Relaxed structures from a DFT study of interstitial Pt at the extrinsic stacking fault on (111) in Si (Fd-3m)

They can include metastable forms, forms that only their symmetry keeps from distorting, and reference structures, such as a clean host or a free molecule. Many lattices were held, and may come from another functional. Learned potentials proposed many of the starting structures, and made any amorphous part.

A periodic cell with the fault and a point defect at one site (1 Pt and 240 Si atoms), relaxed in r2SCAN:
241
Lattice="11.54 -6.6626 0 0 13.3252 0 0 0 31.4439" pbc="T T T"
Si 5.772 -3.332 2.338
Si 9.619 -3.332 2.337
Si 0.003 0 2.337
Si 3.847 0 2.337
Si 7.695 0 2.338
Si 1.925 3.329 2.337
Si 5.771 3.331 2.338
Si 9.618 3.331 2.338
Si 0.002 6.662 2.338
Si 3.848 6.662 2.338
Si 7.695 6.662 2.338
Si 1.925 9.994 2.338
Si 7.696 -4.442 3.121
Si 1.925 -1.111 3.123
Si 5.77 -1.11 3.119
Si 9.619 -1.111 3.121
Si 0.002 2.22 3.123
Si 3.848 2.22 3.123
Si 7.695 2.221 3.121
Si 1.925 5.55 3.118
Si 5.772 5.551 3.121
Si 9.62 5.553 3.118
Si 0.002 8.884 3.121
Si 3.848 8.883 3.121
Si 7.695 -4.442 5.475
Si 1.925 -1.111 5.477
Si 5.769 -1.109 5.471
Si 9.618 -1.112 5.475
Si 0.002 2.22 5.477
Si 3.848 2.22 5.477
Si 7.694 2.221 5.475
Si 1.925 5.548 5.471
Si 5.772 5.551 5.475
Si 9.621 5.553 5.471
Si 0.002 8.883 5.475
Si 3.848 8.883 5.475
Si 9.619 -5.553 6.26
Si 3.849 -2.221 6.26
Si 7.691 -2.219 6.253
Si 1.925 1.11 6.263
Si 5.771 1.109 6.26
Si 9.618 1.11 6.255
Si 0.002 4.441 6.26
Si 3.847 4.441 6.26
Si 7.699 4.444 6.253
Si 1.925 7.767 6.253
Si 5.772 7.773 6.255
Si 0.001 11.105 6.26
Si 9.619 -5.553 8.614
Si 3.848 -2.221 8.615
Si 7.686 -2.216 8.604
Si 1.925 1.11 8.618
Si 5.771 1.11 8.614
Si 9.618 1.11 8.608
Si 0.002 4.441 8.615
Si 3.847 4.441 8.615
Si 7.703 4.446 8.604
Si 1.925 7.763 8.604
Si 5.771 7.773 8.608
Si 0.001 11.105 8.614
Si 9.607 -3.326 9.379
Si 0.002 0 9.406
Si 3.847 0 9.406
Si 7.696 0.002 9.396
Si 11.538 0 9.396
Si 1.924 3.33 9.406
Si 5.782 3.337 9.379
Si 9.619 3.328 9.395
Si 3.851 6.662 9.395
Si 7.693 6.665 9.396
Si 1.925 9.981 9.378
Si 5.77 9.991 9.396
Si 9.597 -3.32 11.724
Si 7.699 0.005 11.749
Si 11.534 0.001 11.749
Si 5.792 3.343 11.724
Si 9.62 3.324 11.749
Si 3.854 6.664 11.749
Si 7.69 6.668 11.749
Si 1.924 9.97 11.724
Si 5.769 9.987 11.749
Si 0.006 0.002 11.761
Si 3.843 0.003 11.761
Si 1.924 3.326 11.761
Si 7.694 -4.439 12.544
Si 11.509 -4.424 12.52
Si 5.774 -1.113 12.515
Si 9.615 -1.112 12.544
Si 3.88 2.239 12.52
Si 7.695 2.224 12.544
Si 9.614 5.55 12.516
Si 1.924 5.556 12.515
Si 5.774 5.551 12.544
Si 0.004 8.882 12.544
Si 3.845 8.882 12.543
Si 1.925 12.177 12.52
Si 11.409 -4.366 14.876
Si 5.815 -1.134 14.879
Si 9.616 -1.103 14.922
Si 7.703 2.22 14.921
Si 11.533 2.213 14.922
Si 3.978 2.295 14.876
Si 9.576 5.528 14.879
Si 1.926 5.602 14.879
Si 5.774 5.562 14.921
Si 3.852 8.879 14.921
Si 7.683 8.881 14.922
Si 1.926 12.063 14.875
Pt 1.924 1.109 15.163
Si 3.955 -0.061 15.738
Si 7.699 0.004 15.706
Si 11.537 -0.001 15.706
Si 9.618 3.326 15.706
Si 1.923 3.454 15.738
Si 11.433 6.604 15.739
Si 3.853 6.665 15.706
Si 7.691 6.666 15.706
Si 5.768 9.991 15.706
Si 9.558 -3.299 15.755
Si 5.827 3.365 15.755
Si 1.922 9.928 15.755
Si 5.773 -3.331 18.062
Si 9.615 -3.329 18.096
Si 3.872 -0.013 18.08
Si 7.696 0 18.061
Si 5.773 3.334 18.096
Si 9.616 3.331 18.062
Si 1.925 3.36 18.08
Si 11.517 6.65 18.081
Si 0.001 6.665 18.062
Si 3.848 6.666 18.061
Si 7.693 6.662 18.062
Si 1.924 9.992 18.097
Si 1.924 1.111 18.818
Si 9.618 1.111 18.85
Si 5.771 7.774 18.849
Si 7.689 -2.217 18.862
Si 11.538 -2.21 18.87
Si 5.782 1.108 18.87
Si 7.7 4.446 18.862
Si 11.533 4.435 18.87
Si 3.851 4.453 18.87
Si 1.924 7.767 18.862
Si 9.607 7.771 18.87
Si 3.855 11.097 18.87
Si 9.613 -5.55 21.24
Si 7.691 -2.218 21.234
Si 11.538 -2.217 21.239
Si 1.925 1.111 21.203
Si 5.776 1.112 21.239
Si 9.618 1.111 21.225
Si 3.851 4.446 21.239
Si 7.698 4.445 21.234
Si 1.924 7.77 21.234
Si 5.771 7.774 21.225
Si 0 11.101 21.239
Si 3.849 11.101 21.239
Si 5.772 -3.333 22.022
Si 9.615 -3.328 22.022
Si 0.005 0.003 22.011
Si 3.845 0.003 22.011
Si 7.698 0.002 22.022
Si 1.925 3.329 22.011
Si 5.775 3.334 22.022
Si 9.617 3.329 22.022
Si -0.001 6.666 22.022
Si 3.85 6.666 22.022
Si 7.691 6.665 22.022
Si 1.925 9.991 22.022
Si 5.772 -3.332 24.373
Si 9.617 -3.33 24.373
Si 0.003 0.002 24.365
Si 3.846 0.002 24.365
Si 7.696 0.001 24.373
Si 1.925 3.33 24.365
Si 5.772 3.333 24.373
Si 9.617 3.331 24.373
Si 0 6.665 24.373
Si 3.849 6.665 24.373
Si 7.693 6.664 24.373
Si 1.924 9.994 24.373
Si 7.695 -4.441 25.157
Si 1.925 -1.109 25.152
Si 5.77 -1.109 25.15
Si 9.619 -1.11 25.156
Si 0.002 2.222 25.152
Si 3.848 2.222 25.152
Si 7.694 2.221 25.157
Si 1.925 5.552 25.15
Si 5.771 5.553 25.157
Si 9.619 5.554 25.15
Si 0.001 8.885 25.157
Si 3.848 8.885 25.157
Si 7.695 -4.441 27.509
Si 1.925 -1.11 27.506
Si 5.771 -1.109 27.505
Si 9.618 -1.11 27.509
Si 0.001 2.221 27.505
Si 3.848 2.221 27.506
Si 7.694 2.221 27.509
Si 1.925 5.552 27.505
Si 5.771 5.553 27.509
Si 9.619 5.553 27.505
Si 0.001 8.884 27.509
Si 3.848 8.884 27.509
Si 9.619 -5.552 28.29
Si 3.848 -2.219 28.291
Si 7.694 -2.22 28.29
Si 1.925 1.111 28.289
Si 5.771 1.111 28.29
Si 9.618 1.111 28.292
Si 0.002 4.442 28.29
Si 3.848 4.442 28.29
Si 7.696 4.443 28.29
Si 1.925 7.773 28.29
Si 5.772 7.774 28.292
Si 0.002 11.106 28.29
Si 9.619 -5.552 30.644
Si 3.848 -2.22 30.644
Si 7.694 -2.221 30.644
Si 1.925 1.11 30.642
Si 5.771 1.11 30.644
Si 9.618 1.11 30.645
Si 0.002 4.442 30.644
Si 3.848 4.441 30.644
Si 7.695 4.442 30.644
Si 1.925 7.773 30.644
Si 5.771 7.773 30.645
Si 0.002 11.105 30.644
Si 5.772 -3.331 31.428
Si 9.618 -3.331 31.427
Si 0.003 0.001 31.428
Si 3.847 0.001 31.428
Si 7.695 0 31.428
Si 1.925 3.33 31.427
Si 5.771 3.331 31.428
Si 9.618 3.332 31.428
Si 0.002 6.663 31.428
Si 3.848 6.663 31.428
Si 7.695 6.663 31.428
Si 1.925 9.994 31.428

A periodic cell with the fault and a point defect at one site (1 Pt and 240 Si atoms), relaxed in r2SCAN:
241
Lattice="11.54 -6.6626 0 0 13.3252 0 0 0 31.4439" pbc="T T T"
Si 5.772 -3.332 2.335
Si 9.619 -3.332 2.335
Si 0.002 0 2.336
Si 3.849 0 2.335
Si 7.695 0 2.335
Si 1.927 3.332 2.335
Si 5.771 3.332 2.335
Si 9.619 3.331 2.335
Si 0.003 6.662 2.335
Si 3.849 6.661 2.334
Si 7.695 6.662 2.335
Si 1.925 9.994 2.335
Si 7.695 -4.442 3.119
Si 1.926 -1.11 3.119
Si 5.772 -1.11 3.119
Si 9.619 -1.111 3.119
Si 0.004 2.221 3.116
Si 3.849 2.221 3.121
Si 7.694 2.222 3.116
Si 1.926 5.552 3.12
Si 5.772 5.552 3.12
Si 9.618 5.552 3.119
Si 0.002 8.883 3.118
Si 3.849 8.882 3.116
Si 7.696 -4.443 5.472
Si 1.926 -1.11 5.472
Si 5.772 -1.11 5.473
Si 9.62 -1.11 5.472
Si 0.005 2.222 5.468
Si 3.849 2.221 5.475
Si 7.693 2.222 5.469
Si 1.926 5.552 5.475
Si 5.772 5.552 5.475
Si 9.618 5.552 5.472
Si 0.002 8.883 5.472
Si 3.849 8.88 5.468
Si 9.623 -5.55 6.25
Si 7.696 -2.221 6.253
Si 1.925 1.111 6.258
Si 5.773 1.111 6.258
Si 9.615 1.113 6.25
Si 0.003 4.441 6.257
Si 3.849 4.442 6.261
Si 7.695 4.441 6.257
Si 1.927 7.773 6.257
Si 5.772 7.773 6.257
Si 0.002 11.104 6.253
Si 3.849 11.099 6.25
Si 9.627 -5.547 8.602
Si 7.696 -2.221 8.605
Si 1.926 1.111 8.612
Si 5.772 1.111 8.612
Si 9.61 1.115 8.602
Si 0.003 4.441 8.612
Si 3.849 4.442 8.616
Si 7.694 4.441 8.612
Si 1.926 7.773 8.612
Si 5.771 7.772 8.612
Si 0.002 11.104 8.605
Si 3.849 11.094 8.602
Si 5.776 -3.331 9.393
Si 9.618 -3.329 9.393
Si 0.004 -0.003 9.393
Si 3.849 -0.013 9.376
Si 7.694 -0.003 9.393
Si 11.532 0.006 9.376
Si 1.927 3.332 9.404
Si 5.771 3.332 9.404
Si 9.62 3.334 9.393
Si 3.849 6.661 9.404
Si 7.706 6.668 9.376
Si 1.922 9.994 9.393
Si 5.778 -3.331 11.747
Si 9.614 -3.326 11.747
Si 3.849 -0.024 11.721
Si 7.693 -0.007 11.747
Si 11.521 0.012 11.721
Si 9.623 3.336 11.747
Si 7.716 6.674 11.721
Si 1.918 9.995 11.746
Si 0.004 13.319 11.747
Si 1.93 3.334 11.759
Si 5.767 3.334 11.758
Si 3.848 6.657 11.758
Si 7.698 -4.444 12.541
Si 11.539 -4.444 12.513
Si 1.928 -1.112 12.541
Si 5.769 -1.113 12.541
Si 9.619 -1.107 12.541
Si 3.849 2.183 12.518
Si 7.698 2.219 12.513
Si 1.892 5.57 12.518
Si 5.804 5.571 12.517
Si 9.619 5.555 12.541
Si -0.001 8.882 12.541
Si 3.849 8.887 12.513
Si 11.5 -4.466 14.877
Si 7.698 -4.433 14.919
Si 5.777 -1.116 14.919
Si 9.607 -1.113 14.919
Si 3.851 2.069 14.874
Si 7.739 2.198 14.877
Si 1.793 5.627 14.875
Si 5.902 5.628 14.873
Si 9.628 5.551 14.919
Si 0 8.891 14.919
Si 3.85 8.932 14.876
Si 1.917 12.206 14.919
Pt 3.849 4.442 15.153
Si 5.777 -3.33 15.703
Si 9.615 -3.329 15.704
Si 7.692 -0.003 15.704
Si 1.818 3.273 15.736
Si 5.877 3.267 15.736
Si 9.623 3.335 15.703
Si 3.848 6.785 15.735
Si 1.921 9.993 15.704
Si 0.003 13.321 15.704
Si 3.846 -0.067 15.752
Si 11.482 0.032 15.752
Si 7.752 6.695 15.752
Si 5.772 -3.329 18.059
Si 9.617 -3.333 18.059
Si 0 -0.001 18.059
Si 3.848 -0.002 18.094
Si 7.697 -0.001 18.059
Si 1.901 3.318 18.078
Si 5.795 3.318 18.078
Si 9.621 3.33 18.059
Si -0.001 6.664 18.094
Si 3.849 6.69 18.077
Si 7.697 6.664 18.094
Si 1.925 9.996 18.059
Si 7.695 -2.221 18.847
Si 3.848 4.442 18.816
Si 0.002 11.104 18.847
Si 9.624 -5.549 18.859
Si 11.531 -2.224 18.867
Si 1.917 1.103 18.867
Si 5.779 1.103 18.867
Si 9.613 1.114 18.859
Si 7.705 4.439 18.867
Si 1.922 7.783 18.867
Si 5.774 7.784 18.867
Si 3.848 11.098 18.859
Si 9.622 -5.55 21.232
Si 7.695 -2.221 21.223
Si 11.537 -2.22 21.237
Si 1.923 1.106 21.237
Si 5.773 1.106 21.237
Si 9.614 1.113 21.232
Si 3.848 4.442 21.2
Si 7.699 4.443 21.236
Si 1.922 7.777 21.236
Si 5.775 7.777 21.237
Si 0.002 11.105 21.223
Si 3.848 11.1 21.232
Si 5.774 -3.329 22.02
Si 9.615 -3.33 22.02
Si 3.848 -0.004 22.02
Si 7.696 -0.003 22.02
Si 11.538 0.002 22.02
Si 1.928 3.334 22.009
Si 5.769 3.333 22.009
Si 9.621 3.333 22.02
Si 3.848 6.659 22.009
Si 7.698 6.665 22.02
Si 1.923 9.996 22.02
Si 0.001 13.323 22.02
Si 5.773 -3.33 24.371
Si 9.617 -3.331 24.371
Si 0.001 -0.001 24.371
Si 3.848 -0.001 24.371
Si 7.696 -0.001 24.371
Si 1.927 3.332 24.363
Si 5.769 3.332 24.363
Si 9.62 3.332 24.371
Si 0.001 6.663 24.371
Si 3.848 6.66 24.363
Si 7.696 6.663 24.371
Si 1.924 9.995 24.371
Si 0.003 2.222 25.148
Si 3.848 2.221 25.149
Si 7.694 2.222 25.148
Si 1.925 5.552 25.149
Si 5.771 5.552 25.149
Si 3.848 8.882 25.148
Si 7.695 -4.442 25.154
Si 1.925 -1.11 25.154
Si 5.772 -1.11 25.154
Si 9.619 -1.111 25.154
Si 9.618 5.552 25.154
Si 0.002 8.884 25.154
Si 7.695 -4.442 27.507
Si 1.925 -1.11 27.507
Si 5.772 -1.11 27.507
Si 9.619 -1.111 27.507
Si 0.003 2.221 27.503
Si 3.848 2.221 27.504
Si 7.694 2.221 27.503
Si 1.925 5.552 27.503
Si 5.772 5.552 27.503
Si 9.618 5.552 27.507
Si 0.002 8.883 27.507
Si 3.848 8.882 27.502
Si 9.62 -5.552 28.288
Si 3.849 -2.222 28.288
Si 7.695 -2.221 28.289
Si 1.925 1.111 28.288
Si 5.772 1.111 28.288
Si 9.618 1.111 28.288
Si 0.003 4.442 28.288
Si 3.849 4.442 28.286
Si 7.694 4.442 28.288
Si 1.926 7.773 28.288
Si 5.771 7.773 28.288
Si 0.002 11.104 28.29
Si 9.619 -5.552 30.642
Si 3.849 -2.222 30.642
Si 7.695 -2.221 30.643
Si 1.925 1.111 30.642
Si 5.772 1.111 30.642
Si 9.618 1.11 30.642
Si 0.002 4.441 30.642
Si 3.849 4.442 30.64
Si 7.695 4.441 30.642
Si 1.926 7.773 30.642
Si 5.772 7.773 30.642
Si 0.002 11.104 30.643
Si 5.772 -3.332 31.426
Si 9.619 -3.331 31.426
Si 0.002 0 31.426
Si 3.849 0 31.425
Si 7.695 0 31.426
Si 1.926 3.332 31.425
Si 5.771 3.332 31.426
Si 9.618 3.331 31.426
Si 0.002 6.662 31.425
Si 3.849 6.662 31.425
Si 7.695 6.662 31.425
Si 1.925 9.994 31.426

A periodic cell with the fault and a point defect at one site (1 Pt and 240 Si atoms), relaxed in r2SCAN:
241
Lattice="11.54 -6.6626 0 0 13.3252 0 0 0 31.4439" pbc="T T T"
Si 5.77 -3.331 2.338
Si 9.617 -3.331 2.338
Si 0 0 2.338
Si 3.846 0.001 2.338
Si 7.692 0 2.337
Si 1.924 3.33 2.338
Si 5.77 3.331 2.338
Si 9.617 3.331 2.338
Si 0 6.663 2.338
Si 3.847 6.661 2.337
Si 7.693 6.662 2.338
Si 1.924 9.994 2.339
Si 7.694 -4.441 3.12
Si 1.923 -1.11 3.122
Si 5.769 -1.11 3.12
Si 9.616 -1.109 3.119
Si 0.001 2.22 3.121
Si 3.847 2.221 3.122
Si 7.693 2.221 3.121
Si 1.923 5.551 3.12
Si 5.77 5.552 3.121
Si 9.617 5.552 3.121
Si 0.001 8.884 3.12
Si 3.847 8.882 3.119
Si 7.693 -4.441 5.473
Si 1.922 -1.111 5.475
Si 5.767 -1.11 5.473
Si 9.613 -1.109 5.471
Si -0.001 2.22 5.475
Si 3.846 2.221 5.476
Si 7.692 2.221 5.474
Si 1.922 5.55 5.473
Si 5.769 5.551 5.474
Si 9.615 5.552 5.475
Si 0 8.883 5.473
Si 3.846 8.88 5.472
Si 9.615 -5.552 6.257
Si 7.691 -2.22 6.255
Si 11.535 -2.22 6.252
Si 1.923 1.11 6.259
Si 5.769 1.11 6.259
Si 9.616 1.112 6.256
Si 3.846 4.442 6.258
Si 7.692 4.441 6.258
Si 11.539 4.441 6.257
Si 1.923 7.771 6.255
Si 5.771 7.772 6.256
Si 3.845 11.1 6.252
Si 7.688 -2.219 8.608
Si 11.53 -2.219 8.603
Si 1.922 1.11 8.613
Si 5.768 1.108 8.613
Si 9.617 1.114 8.609
Si 3.844 4.442 8.613
Si 7.691 4.441 8.612
Si 11.538 4.44 8.61
Si 1.922 7.769 8.608
Si 5.772 7.772 8.609
Si 9.614 7.773 8.61
Si 3.843 11.096 8.603
Si 9.609 -3.33 9.39
Si 3.846 -0.012 9.386
Si 7.696 0.002 9.391
Si 11.537 0 9.392
Si 1.912 3.337 9.386
Si 5.768 3.33 9.395
Si 9.615 3.333 9.397
Si 3.849 6.664 9.391
Si 7.694 6.66 9.398
Si 11.538 6.662 9.39
Si 1.92 9.987 9.39
Si 5.768 9.992 9.392
Si 9.603 -3.332 11.741
Si 3.843 -0.026 11.735
Si 7.7 0.002 11.743
Si 11.537 0 11.744
Si 1.899 3.341 11.735
Si 5.763 3.328 11.749
Si 3.851 6.667 11.743
Si 11.533 6.659 11.74
Si 1.916 9.983 11.742
Si 5.768 9.992 11.745
Si 9.611 3.334 11.751
Si 7.692 6.656 11.751
Si 11.521 -4.445 12.521
Si 5.783 -1.113 12.529
Si 9.618 -1.113 12.538
Si 3.815 2.203 12.468
Si 7.69 2.22 12.539
Si 11.531 2.217 12.537
Si 1.928 5.565 12.529
Si 5.767 5.55 12.539
Si 9.617 5.553 12.547
Si 3.845 8.886 12.538
Si 7.686 8.878 12.537
Si 1.912 12.201 12.521
Si 3.925 2.264 14.797
Si 11.517 -4.418 14.89
Si 5.854 -1.121 14.901
Si 9.635 -1.108 14.913
Si 7.724 2.239 14.912
Si 11.536 2.22 14.911
Si 1.957 5.629 14.901
Si 5.801 5.57 14.912
Si 9.652 5.572 14.925
Si 3.858 8.898 14.913
Si 7.69 8.88 14.911
Si 1.933 12.184 14.891
Si 3.908 -0.11 15.634
Si 1.857 3.439 15.635
Si 5.782 -3.33 15.707
Si 9.598 -3.327 15.697
Si 0.044 0.025 15.718
Si 7.734 0.024 15.716
Si 9.636 3.349 15.707
Si 5.804 3.351 15.682
Si 0.007 6.672 15.706
Si 3.887 6.685 15.716
Si 7.719 6.67 15.707
Si 1.918 9.976 15.697
Pt 2.887 1.668 16.883
Si 5.727 3.306 18.048
Si 9.577 -3.355 18.05
Si 3.914 -0.107 18.131
Si 7.713 -0.003 18.069
Si 11.529 -0.001 18.06
Si 9.592 3.325 18.059
Si 1.863 3.443 18.132
Si 7.675 6.645 18.059
Si 11.507 6.644 18.084
Si 3.853 6.681 18.069
Si 1.883 9.972 18.05
Si 5.764 9.985 18.06
Si 7.659 4.422 18.841
Si 7.676 -2.223 18.852
Si 11.457 -2.21 18.865
Si 5.793 1.087 18.875
Si 9.621 1.114 18.854
Si 11.509 4.425 18.853
Si 3.838 4.474 18.876
Si 1.913 7.759 18.852
Si 5.775 7.775 18.854
Si 9.587 7.755 18.853
Si 3.814 11.028 18.865
Si 1.848 1.067 18.968
Si 9.621 -5.55 21.227
Si 7.693 -2.218 21.228
Si 11.528 -2.218 21.237
Si 5.789 1.114 21.245
Si 9.625 1.117 21.229
Si 7.694 4.442 21.218
Si 3.86 4.457 21.246
Si 1.926 7.771 21.228
Si 5.779 7.777 21.229
Si 0.004 11.107 21.226
Si 3.843 11.092 21.237
Si 1.956 1.129 21.297
Si 5.774 -3.33 22.021
Si 9.611 -3.333 22.023
Si 0.008 0.005 22.017
Si 3.872 -0.009 22.031
Si 7.708 0.001 22.025
Si 5.779 3.336 22.026
Si 9.619 3.338 22.015
Si 1.928 3.358 22.031
Si 0.003 6.666 22.021
Si 3.855 6.675 22.025
Si 7.7 6.661 22.015
Si 1.92 9.99 22.023
Si 5.773 -3.33 24.374
Si 9.615 -3.332 24.374
Si 0.003 0.002 24.37
Si 3.858 -0.005 24.38
Si 7.702 0 24.376
Si 1.925 3.344 24.38
Si 5.773 3.333 24.376
Si 9.617 3.335 24.368
Si 0.003 6.665 24.374
Si 3.851 6.67 24.376
Si 7.696 6.662 24.369
Si 1.921 9.993 24.374
Si 1.927 -1.109 25.153
Si 5.78 -1.111 25.162
Si 9.622 -1.111 25.157
Si 0.003 2.224 25.153
Si 3.849 2.222 25.152
Si 7.697 2.222 25.155
Si 11.538 2.223 25.156
Si 1.927 5.561 25.162
Si 5.773 5.555 25.155
Si 9.619 5.554 25.154
Si 3.849 8.889 25.158
Si 7.694 8.881 25.156
Si 7.694 -4.442 27.509
Si 1.925 -1.109 27.507
Si 5.776 -1.11 27.513
Si 9.62 -1.11 27.51
Si 0.002 2.222 27.507
Si 3.848 2.222 27.506
Si 7.696 2.222 27.509
Si 1.926 5.557 27.513
Si 5.772 5.554 27.509
Si 9.619 5.554 27.508
Si 0 8.885 27.509
Si 3.848 8.887 27.511
Si 9.619 -5.551 28.291
Si 3.849 -2.218 28.293
Si 7.698 -2.222 28.294
Si 1.925 1.112 28.29
Si 5.772 1.112 28.291
Si 9.618 1.111 28.293
Si 0.004 4.443 28.292
Si 3.849 4.443 28.291
Si 7.696 4.443 28.291
Si 1.925 7.778 28.294
Si 5.771 7.774 28.293
Si 0.002 11.106 28.291
Si 9.618 -5.552 30.645
Si 3.848 -2.219 30.646
Si 7.696 -2.221 30.647
Si 1.924 1.111 30.644
Si 5.771 1.112 30.644
Si 9.617 1.111 30.646
Si 0.002 4.442 30.646
Si 3.848 4.442 30.644
Si 7.695 4.442 30.645
Si 1.924 7.775 30.647
Si 5.771 7.774 30.646
Si 0.001 11.105 30.645
Si 5.771 -3.33 31.429
Si 9.619 -3.331 31.429
Si 0.001 0.001 31.428
Si 3.847 0.002 31.428
Si 7.694 0.001 31.428
Si 1.925 3.331 31.428
Si 5.771 3.332 31.428
Si 9.618 3.332 31.428
Si 0.001 6.663 31.428
Si 3.847 6.663 31.428
Si 7.695 6.663 31.428
Si 1.925 9.996 31.43
